Relaxed structures from a DFT study of interstitial O in SiC (P63mc)

They can include metastable forms and reference structures, such as a clean host or a free molecule. Learned potentials proposed many of the starting structures, and made any amorphous part.

A periodic cell (C80OSi80, charge -2), relaxed in HSE06:
161
Lattice="-6.1558 10.6622 0 7.6948 -2.6655 -10.0772 -12.3116 -5.3311 0" pbc="T T T"
Si -6.155 0.099 -10.036
Si -7.61 2.617 -10.037
Si -4.702 2.617 -10.034
O -6.156 1.778 -9.417
C -6.155 -5.329 -8.19
C -3.083 -5.317 -8.187
C -7.705 -2.683 -8.189
C -4.606 -2.676 -8.187
C -1.539 -2.663 -8.188
C 1.536 -2.664 -8.19
C 4.612 -2.659 -8.192
C -9.235 -0.001 -8.192
C -3.077 0.002 -8.184
C 0.002 0 -8.188
C 3.075 -0.005 -8.191
C -10.795 2.663 -8.189
C -1.517 2.664 -8.183
C 1.543 2.663 -8.189
C -6.156 5.328 -8.188
C -0.003 5.33 -8.187
C -3.069 5.351 -8.185
C -6.155 -0.116 -8.099
C -7.796 2.724 -8.1
C -4.514 2.725 -8.096
Si -4.614 -6.22 -7.564
Si -3.081 -3.555 -7.561
Si -0.004 -3.562 -7.565
Si -6.153 -3.55 -7.563
Si -1.543 -0.886 -7.559
Si 1.537 -0.891 -7.561
Si 4.619 -0.885 -7.562
Si -6.156 1.778 -7.648
Si 0.008 1.778 -7.557
Si 3.078 1.771 -7.563
Si -1.541 4.442 -7.557
Si 1.543 4.445 -7.561
Si -3.076 7.114 -7.562
Si -0.008 7.109 -7.563
Si -7.698 -0.909 -7.543
Si -4.615 -0.91 -7.536
Si -9.255 1.785 -7.543
Si -3.055 1.787 -7.534
Si -7.714 4.454 -7.537
Si -4.598 4.458 -7.535
C -7.693 -6.218 -5.67
C -9.234 -3.555 -5.669
C -3.08 -3.555 -5.661
C -6.155 -3.55 -5.668
C -10.777 -0.891 -5.662
C -7.708 -0.888 -5.653
C -1.535 -0.89 -5.659
C 1.539 -0.889 -5.669
C -12.315 1.776 -5.669
C -9.241 1.765 -5.654
C -6.153 1.779 -5.67
C 0.004 1.776 -5.66
C -10.77 4.441 -5.668
C -1.542 4.442 -5.658
C -6.163 7.108 -5.671
C -3.079 7.111 -5.668
C -4.603 -0.894 -5.64
C -3.064 1.769 -5.638
C -7.695 4.456 -5.642
C -4.618 4.459 -5.64
Si -6.156 0.013 -5.053
Si -7.685 2.659 -5.054
Si -4.626 7.992 -5.053
Si -6.152 -5.328 -5.043
Si -10.77 -2.667 -5.036
Si -7.696 -2.656 -5.048
Si -4.616 -2.666 -5.03
Si -1.542 -2.668 -5.04
Si -9.237 -0.002 -5.032
Si -3.072 -0.003 -5.025
Si 0.003 -0.001 -5.036
Si 3.078 0.001 -5.042
Si -10.766 2.659 -5.048
Si -4.625 2.662 -5.05
Si -1.536 2.664 -5.03
Si -9.235 5.332 -5.031
Si -6.159 5.336 -5.029
Si -3.079 5.337 -5.03
Si -0.002 5.332 -5.036
Si -1.539 7.997 -5.041
C -9.234 -5.331 -3.166
C -7.694 -2.65 -3.178
C -6.154 0.002 -3.152
C -13.851 2.666 -3.165
C -10.76 2.659 -3.178
C -7.693 2.665 -3.153
C -12.312 5.332 -3.166
C -7.701 7.994 -3.15
C -4.634 7.987 -3.182
C -10.77 -2.667 -3.148
C -4.62 -2.67 -3.143
C -12.311 0.003 -3.148
C -9.234 0 -3.145
C -3.074 -0.002 -3.138
C 0.002 -0.001 -3.149
C -4.612 2.669 -3.149
C -1.533 2.668 -3.142
C -9.241 5.331 -3.143
C -6.16 5.332 -3.141
C -3.074 5.337 -3.144
Si -10.763 -4.447 -2.5
Si -7.694 -4.422 -2.54
Si -12.305 -1.773 -2.511
Si -9.229 -1.776 -2.518
Si -6.158 -1.774 -2.521
Si -3.084 -1.781 -2.512
Si -13.848 0.901 -2.498
Si -10.77 0.892 -2.518
Si -7.692 0.89 -2.521
Si -4.617 0.892 -2.52
Si -1.534 0.889 -2.512
Si -15.409 3.543 -2.541
Si -12.293 3.545 -2.539
Si -9.233 3.551 -2.521
Si -6.156 3.551 -2.521
Si -3.075 3.559 -2.516
Si -10.784 6.214 -2.495
Si -7.702 6.217 -2.512
Si -4.62 6.221 -2.518
Si -6.159 8.881 -2.521
C -15.48 3.502 -0.705
C -12.222 3.505 -0.704
C -13.849 6.321 -0.705
C -10.76 -4.45 -0.617
C -12.306 -1.773 -0.62
C -9.237 -1.765 -0.624
C -6.15 -1.759 -0.625
C -13.849 0.906 -0.615
C -10.763 0.881 -0.624
C -7.693 0.889 -0.623
C -4.613 0.895 -0.624
C -1.537 0.889 -0.621
C -6.152 3.549 -0.624
C -9.215 3.551 -0.624
C -3.074 3.558 -0.622
C -10.787 6.212 -0.612
C -7.7 6.217 -0.619
C -4.629 6.205 -0.625
C -9.242 8.884 -0.62
C -6.178 8.881 -0.627
Si -13.844 -2.662 -0.003
Si -10.765 -2.679 -0.002
Si -7.694 -2.65 -0.014
Si -15.378 0.015 -0.003
Si -12.319 0.014 -0.001
Si -9.236 -0.001 -0.002
Si -6.151 0.004 -0.003
Si -3.076 0 -0.003
Si -10.758 2.659 -0.013
Si -7.69 2.666 -0.002
Si -4.61 2.669 -0.003
Si -18.451 5.332 -0.003
Si -9.252 5.332 0.001
Si -6.159 5.326 -0.002
Si -10.783 7.981 0
Si -7.705 7.995 0
Si -4.635 7.987 -0.017

A periodic cell (C80OSi80, charge -1, net moment 1 μB), relaxed in HSE06:
161
Lattice="-6.1558 10.6622 0 7.6948 -2.6655 -10.0772 -12.3116 -5.3311 0" pbc="T T T"
Si 0 5.33 -10.073
Si -4.626 2.661 -9.972
Si -1.473 2.65 -9.97
Si -3.058 5.395 -9.972
C -6.158 -5.331 -8.206
C -3.072 -5.331 -8.204
C -7.7 -2.663 -8.206
C -4.613 -2.659 -8.204
C -1.531 -2.661 -8.202
C 1.541 -2.665 -8.186
C 4.615 -2.671 -8.2
C -9.236 -0.001 -8.188
C -6.165 -0.001 -8.187
C -3.077 0.008 -8.188
C 0 0.003 -8.184
C 3.068 0.003 -8.204
C -10.775 2.659 -8.205
C -7.701 2.659 -8.187
C 1.541 2.665 -8.182
C -6.149 5.329 -8.189
C 0 5.331 -8.179
C -4.659 2.642 -8.094
C -1.512 2.657 -8.104
C -3.073 5.357 -8.107
Si -4.613 -6.226 -7.585
Si 0 -3.555 -7.558
Si -6.159 -3.546 -7.585
Si -3.07 -3.549 -7.577
Si -7.697 -0.893 -7.558
Si -4.619 -0.88 -7.564
Si -1.541 -0.887 -7.557
Si 1.535 -0.889 -7.559
Si 4.602 -0.895 -7.591
Si -9.239 1.777 -7.558
Si 3.082 1.776 -7.561
Si -7.689 4.437 -7.565
Si 1.54 4.442 -7.551
Si -0.001 7.111 -7.558
Si -6.181 1.763 -7.514
Si -3.085 1.775 -7.523
Si 0.017 1.769 -7.518
Si -4.623 4.437 -7.524
Si -1.531 4.448 -7.518
Si -3.078 7.126 -7.523
C -7.73 -6.238 -5.726
C -9.233 -3.557 -5.666
C -6.17 -3.546 -5.71
C -3.062 -3.544 -5.698
C -10.773 -0.889 -5.657
C -7.699 -0.893 -5.663
C -4.62 -0.88 -5.682
C -1.54 -0.887 -5.661
C 1.531 -0.89 -5.664
C -12.315 1.779 -5.663
C -9.24 1.776 -5.663
C -10.774 4.427 -5.71
C -7.69 4.437 -5.682
C -6.156 7.108 -5.662
C -6.174 1.767 -5.63
C -3.078 1.775 -5.636
C 0.011 1.772 -5.635
C -4.62 4.442 -5.637
C -1.536 4.445 -5.634
C -3.082 7.115 -5.64
Si -6.184 -5.346 -5.149
Si -4.616 -2.677 -5.08
Si -9.244 5.338 -5.08
Si -10.764 -2.667 -5.029
Si -7.689 -2.671 -5.045
Si -1.541 -2.667 -5.044
Si -12.309 0.006 -5.029
Si -9.232 0.001 -5.036
Si -6.159 -0.01 -5.03
Si -3.083 -0.006 -5.033
Si -0.002 -0.005 -5.028
Si 3.075 -0.006 -5.049
Si -10.775 2.674 -5.044
Si -7.706 2.669 -5.03
Si -4.626 2.66 -5.026
Si -1.536 2.663 -5.024
Si -6.164 5.331 -5.034
Si -3.081 5.334 -5.024
Si -4.622 7.998 -5.031
Si -1.543 8.003 -5.04
C -12.424 5.267 -3.335
C -9.246 -5.333 -3.158
C -4.611 -2.619 -3.208
C -13.857 2.658 -3.151
C -9.19 5.314 -3.207
C -10.766 -2.664 -3.144
C -7.684 -2.674 -3.149
C -12.306 0.006 -3.144
C -9.233 0.001 -3.148
C -6.158 -0.008 -3.143
C -3.076 -0.002 -3.146
C -0.004 -0.004 -3.143
C -10.774 2.68 -3.148
C -7.702 2.668 -3.143
C -4.621 2.663 -3.14
C -1.535 2.668 -3.14
C -6.157 5.335 -3.147
C -3.079 5.329 -3.14
C -7.7 7.994 -3.148
C -4.623 7.998 -3.145
Si -10.82 6.192 -3.024
Si -7.682 -4.469 -2.54
Si -10.773 -4.447 -2.524
Si -12.304 -1.772 -2.519
Si -9.222 -1.779 -2.52
Si -6.135 -1.789 -2.519
Si -3.091 -1.784 -2.522
Si -13.851 0.891 -2.522
Si -10.768 0.901 -2.519
Si -7.692 0.891 -2.524
Si -4.619 0.88 -2.52
Si -1.541 0.887 -2.522
Si -15.39 3.555 -2.523
Si -12.327 3.58 -2.537
Si -9.233 3.579 -2.518
Si -6.164 3.559 -2.52
Si -3.08 3.553 -2.518
Si -7.707 6.211 -2.519
Si -4.621 6.22 -2.521
Si -6.162 8.88 -2.517
O -11.238 5.948 -1.469
C -10.767 -4.444 -0.629
C -12.304 -1.771 -0.628
C -9.22 -1.776 -0.626
C -6.137 -1.787 -0.616
C -13.846 0.895 -0.627
C -10.764 0.901 -0.626
C -7.688 0.893 -0.627
C -4.614 0.889 -0.625
C -1.534 0.893 -0.629
C -15.391 3.554 -0.627
C -12.313 3.574 -0.616
C -9.233 3.576 -0.615
C -6.157 3.559 -0.626
C -3.077 3.556 -0.628
C -13.835 6.208 -0.618
C -7.685 6.218 -0.615
C -4.614 6.222 -0.627
C -9.23 8.891 -0.62
C -6.157 8.882 -0.624
C -10.724 6.247 -0.201
Si -10.763 -2.664 -0.011
Si -7.681 -2.676 -0.003
Si -12.304 0.009 -0.01
Si -9.226 0.005 -0.009
Si -6.151 -0.002 -0.001
Si -3.072 0.003 -0.008
Si 0.003 -0.003 -0.011
Si -13.848 2.674 0
Si -10.775 2.684 -0.002
Si -7.695 2.672 -0.001
Si -4.62 2.669 -0.01
Si -1.535 2.67 -0.012
Si -15.382 5.329 -0.001
Si -6.148 5.333 0.001
Si -3.076 5.336 -0.011
Si -4.616 7.998 -0.002

A periodic cell (C80OSi80), relaxed in HSE06:
161
Lattice="-6.1558 10.6622 0 7.6948 -2.6655 -10.0772 -12.3116 -5.3311 0" pbc="T T T"
Si 4.598 -2.671 -10.074
Si 0.009 -0.008 -10.072
Si 3.074 -0.009 -10.075
Si -0.007 5.328 -10.073
Si -0.05 -5.382 -9.958
Si -3.027 5.281 -9.955
Si 1.54 -2.647 -9.943
C -6.158 -5.336 -8.196
C -3.079 -5.337 -8.192
C -7.695 -2.666 -8.205
C -4.61 -2.669 -8.205
C -1.528 -2.667 -8.191
C 4.61 -2.668 -8.18
C -9.239 0.002 -8.201
C -6.153 0.008 -8.206
C -3.069 0.002 -8.2
C 0.003 0.005 -8.179
C 3.076 0.002 -8.184
C -10.777 2.665 -8.188
C -7.706 2.671 -8.202
C -4.608 2.675 -8.2
C -1.537 2.667 -8.183
C 1.535 2.668 -8.192
C -0.002 5.33 -8.181
C 1.54 -2.615 -8.076
C -6.18 5.312 -8.098
C -3.052 5.314 -8.095
Si -4.62 -6.22 -7.561
Si -6.154 -3.558 -7.584
Si -3.067 -3.559 -7.577
Si -7.699 -0.886 -7.591
Si -4.608 -0.887 -7.591
Si -1.534 -0.888 -7.557
Si 4.613 -0.888 -7.556
Si -9.236 1.775 -7.563
Si -6.156 1.8 -7.597
Si -3.076 1.777 -7.56
Si -0.001 1.778 -7.554
Si 3.073 1.777 -7.576
Si 1.54 4.444 -7.56
Si -0.003 7.108 -7.553
Si 0.001 -3.547 -7.518
Si 1.539 -0.858 -7.506
Si -7.715 4.432 -7.521
Si -4.615 4.435 -7.518
Si -1.521 4.431 -7.512
Si -3.076 7.116 -7.515
C -7.697 -6.217 -5.659
C -9.249 -3.559 -5.69
C -6.155 -3.558 -5.695
C -3.061 -3.563 -5.69
C -10.769 -0.887 -5.664
C -7.697 -0.884 -5.708
C -4.611 -0.885 -5.708
C -1.539 -0.887 -5.66
C -12.311 1.777 -5.657
C -9.232 1.777 -5.667
C -6.156 1.827 -5.727
C -3.079 1.779 -5.663
C -0.002 1.78 -5.658
C -10.775 4.443 -5.664
C 1.537 -0.869 -5.624
C -7.709 4.441 -5.638
C -4.614 4.447 -5.635
C -1.526 4.437 -5.63
C -6.158 7.111 -5.632
C -3.073 7.112 -5.63
Si -6.154 0.059 -5.171
Si -7.715 -2.676 -5.114
Si -4.594 -2.677 -5.114
Si -9.233 -5.324 -5.03
Si -6.157 -5.329 -5.045
Si -1.541 -2.663 -5.032
Si -12.303 0.001 -5.028
Si -9.227 -0.001 -5.048
Si -3.082 0 -5.046
Si -0.005 0.007 -5.024
Si -13.846 2.669 -5.028
Si -10.77 2.665 -5.039
Si -7.696 2.667 -5.04
Si -4.618 2.67 -5.038
Si -1.539 2.662 -5.026
Si 1.538 2.667 -5.042
Si -9.239 5.332 -5.034
Si -6.161 5.331 -5.023
Si -3.071 5.332 -5.02
Si -4.617 8.005 -5.022
C -6.155 0.086 -3.35
C -10.765 -2.665 -3.151
C -7.708 -2.682 -3.233
C -4.602 -2.681 -3.233
C -9.221 -0.004 -3.153
C -3.09 -0.004 -3.15
C -10.767 2.665 -3.15
C -7.692 2.666 -3.15
C -12.31 5.334 -3.151
C -9.229 -5.324 -3.144
C -12.303 0 -3.143
C -0.009 0.002 -3.141
C -13.846 2.669 -3.143
C -4.618 2.666 -3.148
C -1.54 2.66 -3.141
C -9.238 5.337 -3.146
C -6.158 5.333 -3.139
C -3.075 5.331 -3.137
C -7.707 8 -3.143
C -4.62 8.001 -3.137
Si -6.155 -1.729 -2.945
Si -10.776 -4.442 -2.52
Si -7.688 -4.434 -2.526
Si -12.308 -1.781 -2.52
Si -9.215 -1.781 -2.527
Si -3.099 -1.778 -2.522
Si -13.845 0.889 -2.517
Si -10.76 0.886 -2.519
Si -7.669 0.881 -2.539
Si -4.641 0.88 -2.538
Si -1.55 0.884 -2.512
Si -15.389 3.558 -2.517
Si -12.306 3.555 -2.52
Si -9.228 3.555 -2.52
Si -6.156 3.554 -2.515
Si -3.08 3.551 -2.516
Si -10.777 6.229 -2.527
Si -7.698 6.222 -2.515
Si -4.617 6.221 -2.514
Si -6.165 8.887 -2.514
O -6.152 -1.246 -1.43
C -10.781 -4.446 -0.629
C -12.309 -1.784 -0.627
C -9.213 -1.791 -0.622
C -13.846 0.886 -0.627
C -10.76 0.882 -0.627
C -7.669 0.877 -0.617
C -4.639 0.876 -0.615
C -1.551 0.879 -0.62
C -9.223 3.548 -0.625
C -3.081 3.547 -0.624
C -15.393 3.551 -0.627
C -12.305 3.554 -0.628
C -6.154 3.553 -0.621
C -13.856 6.217 -0.624
C -10.763 6.219 -0.625
C -7.695 6.219 -0.621
C -4.618 6.218 -0.624
C -9.257 8.874 -0.617
C -6.166 8.884 -0.622
C -6.156 -1.829 -0.16
Si -10.77 -2.672 -0.005
Si -12.304 -0.004 -0.013
Si -9.213 -0.005 -0.005
Si -0.009 -0.002 0
Si -13.848 2.666 -0.013
Si -10.763 2.663 -0.008
Si -1.542 2.658 -0.005
Si -15.4 5.327 -0.01
Si -12.305 5.334 -0.008
Si -9.227 5.323 0.001
Si -6.157 5.33 -0.002
Si -3.078 5.327 -0.011
Si -4.623 7.996 -0.008

A periodic cell (C80OSi80, charge +1, net moment 1 μB), relaxed in HSE06:
161
Lattice="-6.1558 10.6622 0 7.6948 -2.6655 -10.0772 -12.3116 -5.3311 0" pbc="T T T"
Si -4.635 -7.956 -10.07
Si -3.061 -5.331 -10.076
Si -6.155 -0.026 -10.073
Si -3.083 -0.005 -10.076
Si -0.008 0.01 -10.07
Si 3.096 0.018 -10.076
Si -7.706 2.663 -10.068
Si -1.608 2.663 -10.076
Si -0.045 5.36 -10.073
Si -9.332 0.212 -9.943
Si 1.294 2.647 -9.943
C -6.152 -5.328 -8.189
C -3.074 -5.33 -8.187
C -7.703 -2.658 -8.216
C -4.609 -2.669 -8.189
C -1.535 -2.666 -8.19
C 1.54 -2.662 -8.194
C 4.616 -2.658 -8.193
C -6.158 -0.004 -8.189
C -3.081 -0.002 -8.187
C -0.005 0.001 -8.185
C 3.079 0.007 -8.194
C -10.776 2.679 -8.178
C -7.699 2.666 -8.181
C -4.627 2.662 -8.19
C -1.556 2.658 -8.189
C -6.156 5.331 -8.193
C -3.08 5.33 -8.194
C -0.006 5.34 -8.191
C -9.25 0.042 -8.121
C 1.492 2.661 -8.122
Si -6.149 -3.554 -7.555
Si -3.071 -3.555 -7.554
Si 0.002 -3.553 -7.565
Si -7.693 -0.881 -7.558
Si -4.615 -0.892 -7.556
Si -1.543 -0.894 -7.555
Si 1.539 -0.886 -7.564
Si 4.619 -0.885 -7.558
Si -6.159 1.776 -7.553
Si -3.092 1.774 -7.553
Si 3.072 1.774 -7.561
Si -7.693 4.446 -7.558
Si -4.62 4.439 -7.566
Si -1.54 4.436 -7.572
Si -3.077 7.111 -7.568
Si -0.005 7.12 -7.552
Si -4.615 -6.209 -7.548
Si -9.238 1.817 -7.507
Si -0.038 1.759 -7.515
Si 1.516 4.458 -7.519
C -7.694 -6.22 -5.664
C -9.23 -3.554 -5.668
C -6.157 -3.553 -5.666
C -3.075 -3.554 -5.66
C -7.694 -0.89 -5.666
C -4.616 -0.889 -5.663
C -1.539 -0.891 -5.66
C 1.542 -0.884 -5.673
C -12.31 1.777 -5.658
C -6.158 1.777 -5.659
C -3.08 1.776 -5.659
C -10.773 4.446 -5.657
C -7.697 4.442 -5.667
C -4.613 4.441 -5.674
C -1.511 4.425 -5.695
C -6.156 7.11 -5.673
C -3.072 7.105 -5.677
C -10.767 -0.888 -5.646
C -9.232 1.791 -5.631
C -0.004 1.766 -5.642
Si -6.16 5.331 -5.066
Si -3.04 5.31 -5.103
Si -4.615 8.002 -5.07
Si -6.157 -5.33 -5.039
Si -10.77 -2.671 -5.034
Si -7.694 -2.666 -5.038
Si -4.616 -2.665 -5.04
Si -1.538 -2.666 -5.039
Si -12.304 -0.002 -5.04
Si -9.226 0.003 -5.03
Si -6.153 -0.001 -5.039
Si -3.079 -0.001 -5.038
Si 0.001 -0.009 -5.034
Si 3.08 -0.003 -5.041
Si -10.776 2.673 -5.025
Si -7.688 2.673 -5.025
Si -4.618 2.667 -5.04
Si -1.536 2.659 -5.04
Si -9.234 5.333 -5.038
Si -1.54 7.996 -5.041
C -7.692 -2.671 -3.151
C -4.618 -2.666 -3.151
C -12.285 -0.01 -3.157
C -6.151 0.001 -3.151
C -1.519 2.652 -3.158
C -12.314 5.328 -3.151
C -6.155 5.338 -3.172
C -2.998 5.287 -3.246
C -4.618 7.993 -3.177
C -9.234 -5.345 -3.146
C -10.76 -2.674 -3.149
C -9.218 0.001 -3.146
C -3.076 0.002 -3.149
C 0.009 -0.011 -3.149
C -13.851 2.659 -3.146
C -10.773 2.666 -3.141
C -7.684 2.677 -3.135
C -4.613 2.673 -3.144
C -9.233 5.332 -3.149
C -7.696 7.998 -3.141
Si -4.536 6.175 -2.738
Si -10.768 -4.449 -2.519
Si -7.698 -4.449 -2.521
Si -12.295 -1.785 -2.523
Si -9.225 -1.778 -2.519
Si -6.156 -1.777 -2.521
Si -3.085 -1.773 -2.521
Si -13.815 0.875 -2.542
Si -10.755 0.886 -2.52
Si -7.683 0.895 -2.518
Si -4.615 0.893 -2.52
Si -1.531 0.88 -2.524
Si -15.399 3.535 -2.523
Si -3.05 3.535 -2.543
Si -12.314 3.552 -2.516
Si -9.234 3.557 -2.517
Si -6.146 3.577 -2.519
Si -10.78 6.219 -2.522
Si -7.7 6.222 -2.523
Si -6.155 8.882 -2.523
C -4.207 5.993 -0.968
C -10.773 -4.445 -0.621
C -12.289 -1.788 -0.626
C -9.224 -1.773 -0.625
C -6.165 -1.773 -0.627
C -13.75 0.872 -0.641
C -10.736 0.888 -0.627
C -7.677 0.906 -0.624
C -4.623 0.908 -0.626
C -1.541 0.886 -0.629
C -15.435 3.501 -0.61
C -12.326 3.549 -0.622
C -3.021 3.491 -0.642
C -9.243 3.558 -0.623
C -6.139 3.625 -0.609
C -13.868 6.206 -0.625
C -10.812 6.223 -0.627
C -7.788 6.237 -0.619
C -9.26 8.901 -0.627
C -6.206 8.944 -0.62
O -5.202 6.551 -0.187
Si -13.815 -2.695 -0.001
Si -7.697 -2.669 -0.002
Si -15.186 -0.109 -0.008
Si -12.245 -0.013 -0.001
Si -9.211 0.005 0
Si -6.151 0.006 -0.003
Si -3.087 0.014 -0.003
Si -12.334 5.324 0.001
Si -10.791 8 -0.003

A periodic cell (C80OSi80, charge +1, net moment 0.5 μB), relaxed in HSE06:
161
Lattice="-6.1558 10.6622 0 7.6948 -2.6655 -10.0772 -12.3116 -5.3311 0" pbc="T T T"
Si 4.598 -2.672 -10.074
Si 0.008 -0.009 -10.073
Si 3.074 -0.01 -10.075
Si -0.007 5.328 -10.073
Si -0.052 -5.384 -9.959
Si -3.025 5.279 -9.955
Si 1.54 -2.646 -9.945
C -6.158 -5.336 -8.197
C -3.078 -5.336 -8.193
C -7.695 -2.666 -8.206
C -4.61 -2.669 -8.206
C -1.527 -2.667 -8.192
C 4.611 -2.667 -8.181
C -9.239 0.003 -8.202
C -6.153 0.008 -8.207
C -3.069 0.003 -8.201
C 0.003 0.005 -8.179
C 3.076 0.002 -8.185
C -10.777 2.665 -8.189
C -7.706 2.671 -8.203
C -4.608 2.675 -8.201
C -1.537 2.667 -8.184
C 1.535 2.668 -8.193
C -0.002 5.33 -8.181
C 1.54 -2.616 -8.077
C -6.18 5.312 -8.099
C -3.052 5.314 -8.096
Si -4.62 -6.22 -7.561
Si -6.154 -3.558 -7.584
Si -3.067 -3.56 -7.577
Si -7.699 -0.887 -7.592
Si -4.608 -0.888 -7.591
Si -1.535 -0.889 -7.557
Si 4.614 -0.888 -7.556
Si -9.236 1.775 -7.564
Si -6.156 1.799 -7.597
Si -3.076 1.776 -7.56
Si -0.001 1.777 -7.554
Si 3.074 1.776 -7.576
Si 1.541 4.443 -7.56
Si -0.003 7.107 -7.553
Si 0.001 -3.548 -7.519
Si 1.54 -0.859 -7.506
Si -7.715 4.431 -7.521
Si -4.615 4.434 -7.518
Si -1.52 4.43 -7.512
Si -3.076 7.116 -7.515
C -7.696 -6.217 -5.66
C -9.249 -3.559 -5.691
C -6.155 -3.557 -5.696
C -3.06 -3.563 -5.691
C -10.769 -0.887 -5.665
C -7.698 -0.884 -5.709
C -4.611 -0.885 -5.709
C -1.539 -0.887 -5.661
C -12.311 1.777 -5.658
C -9.232 1.777 -5.668
C -6.156 1.827 -5.728
C -3.079 1.779 -5.663
C -0.002 1.78 -5.659
C -10.774 4.444 -5.665
C 1.538 -0.869 -5.625
C -7.708 4.441 -5.64
C -4.613 4.447 -5.635
C -1.526 4.437 -5.631
C -6.158 7.111 -5.633
C -3.073 7.112 -5.63
Si -6.154 0.059 -5.171
Si -7.715 -2.675 -5.114
Si -4.594 -2.676 -5.114
Si -9.232 -5.323 -5.03
Si -6.156 -5.328 -5.046
Si -1.54 -2.662 -5.032
Si -12.302 0.001 -5.028
Si -9.226 0 -5.049
Si -3.082 0 -5.046
Si -0.006 0.007 -5.025
Si -13.846 2.67 -5.028
Si -10.77 2.666 -5.04
Si -7.695 2.668 -5.04
Si -4.618 2.671 -5.039
Si -1.539 2.662 -5.026
Si 1.538 2.668 -5.042
Si -9.239 5.333 -5.034
Si -6.16 5.332 -5.023
Si -3.071 5.333 -5.02
Si -4.617 8.005 -5.022
C -6.155 0.085 -3.351
C -10.765 -2.665 -3.152
C -7.708 -2.681 -3.234
C -4.602 -2.681 -3.234
C -9.221 -0.004 -3.154
C -3.09 -0.004 -3.151
C -10.767 2.665 -3.151
C -7.692 2.666 -3.151
C -12.31 5.334 -3.152
C -9.229 -5.324 -3.144
C -12.303 0 -3.144
C -0.009 0.002 -3.141
C -13.846 2.669 -3.143
C -4.618 2.666 -3.149
C -1.54 2.66 -3.142
C -9.238 5.337 -3.147
C -6.158 5.333 -3.139
C -3.075 5.332 -3.137
C -7.707 8 -3.143
C -4.62 8.001 -3.138
Si -6.155 -1.73 -2.946
Si -10.776 -4.441 -2.521
Si -7.688 -4.433 -2.527
Si -12.307 -1.78 -2.52
Si -9.215 -1.78 -2.528
Si -3.099 -1.778 -2.522
Si -13.845 0.89 -2.518
Si -10.76 0.887 -2.52
Si -7.668 0.881 -2.539
Si -4.641 0.88 -2.537
Si -1.55 0.884 -2.512
Si -15.389 3.559 -2.518
Si -12.305 3.556 -2.52
Si -9.227 3.556 -2.521
Si -6.155 3.555 -2.515
Si -3.08 3.551 -2.516
Si -10.776 6.23 -2.528
Si -7.698 6.223 -2.515
Si -4.617 6.222 -2.515
Si -6.164 8.887 -2.515
O -6.149 -1.246 -1.429
C -10.781 -4.446 -0.63
C -12.309 -1.784 -0.628
C -9.213 -1.791 -0.623
C -13.846 0.887 -0.628
C -10.759 0.882 -0.628
C -7.67 0.877 -0.618
C -4.639 0.877 -0.616
C -1.552 0.879 -0.621
C -9.223 3.548 -0.626
C -3.081 3.547 -0.625
C -15.393 3.551 -0.628
C -12.305 3.555 -0.629
C -6.154 3.553 -0.621
C -13.855 6.217 -0.625
C -10.763 6.219 -0.626
C -7.696 6.219 -0.622
C -4.618 6.218 -0.625
C -9.258 8.874 -0.617
C -6.166 8.884 -0.623
C -6.155 -1.829 -0.162
Si -10.77 -2.673 -0.005
Si -12.304 -0.005 -0.013
Si -9.213 -0.006 -0.005
Si -0.009 -0.003 0
Si -13.848 2.665 -0.013
Si -10.763 2.662 -0.009
Si -1.541 2.657 -0.006
Si -15.4 5.326 -0.011
Si -12.305 5.333 -0.009
Si -9.227 5.322 0
Si -6.157 5.329 -0.002
Si -3.077 5.327 -0.012
Si -4.623 7.995 -0.008
